Relaxed structures: Cmc21 WP2(010) on P63/mmc Hf(10-10)

1 cell of WP2(010) on 1 of Hf(10-10), with [100] along [1-210]; the film is strained by +1.0% and +0.4% in the plane and −0.3% along its normal. The learned potential PET-MAD placed the film on the substrate, for up to three pairs of terminations. DFT then relaxed up to 6 Å on each side of the interface, with the rest of the substrate held and the rest of the film rigid, and the same atoms of each slab alone.

The interface (10 Hf, 12 P and 6 W atoms), relaxed in r2SCAN+rVV10:
28
Lattice="3.1827 0 0 0 5.022 0 0 0 43.2" pbc="T T F"
Hf 3.165 3.772 7.306
Hf 1.576 1.257 8.197
Hf 1.582 3.771 9.976
Hf 3.175 1.257 10.921
Hf 0 3.767 12.747
Hf 1.591 1.256 13.666
Hf 1.593 3.752 15.494
Hf 0.001 1.235 16.448
Hf 0.004 3.782 18.223
Hf 1.595 1.182 19.215
P 1.596 3.57 20.26
W 0.005 4.926 21.574
P 1.597 1.795 21.735
P 1.597 4.277 23.34
W 0.005 2.361 23.548
P 1.597 0.863 24.771
P 0.005 3.369 25.871
W 1.597 4.849 27.056
P 0.007 1.738 27.308
P 0.007 4.256 28.873
W 1.598 2.344 29.123
P 0.005 0.868 30.311
P 1.597 3.391 31.422
W 0.006 4.874 32.64
P 1.6 1.748 32.805
W 0.009 2.345 34.529
P 1.6 4.29 34.568
P 1.597 1.041 35.92

The slab of P63/mmc Hf(10-10) alone (10 Hf atoms), relaxed in r2SCAN+rVV10:
10
Lattice="3.1827 0 0 0 5.022 0 0 0 25.6" pbc="T T F"
Hf 3.165 3.772 6.891
Hf 1.576 1.257 7.782
Hf 1.582 3.771 9.561
Hf 3.175 1.257 10.505
Hf 0 3.767 12.332
Hf 1.591 1.256 13.251
Hf 1.592 3.767 15.091
Hf 0.001 1.255 16.021
Hf 0.003 3.764 17.804
Hf 1.594 1.253 18.693

The strained slab of Cmc21 WP2(010) alone (12 P and 6 W atoms), relaxed in r2SCAN+rVV10:
18
Lattice="3.1827 0 0 0 5.022 0 0 0 28.8" pbc="T T F"
P 1.603 3.474 6.573
W 0.012 4.824 7.906
P 1.603 1.765 8.009
P 1.603 4.27 9.662
W 0.012 2.356 9.859
P 1.603 0.857 11.083
P 0.008 3.352 12.181
W 1.601 4.832 13.366
P 0.011 1.72 13.618
P 0.011 4.238 15.183
W 1.602 2.326 15.433
P 0.009 0.85 16.621
P 1.6 3.374 17.732
W 0.01 4.856 18.95
P 1.604 1.73 19.115
W 0.012 2.327 20.839
P 1.603 4.273 20.878
P 1.601 1.024 22.23
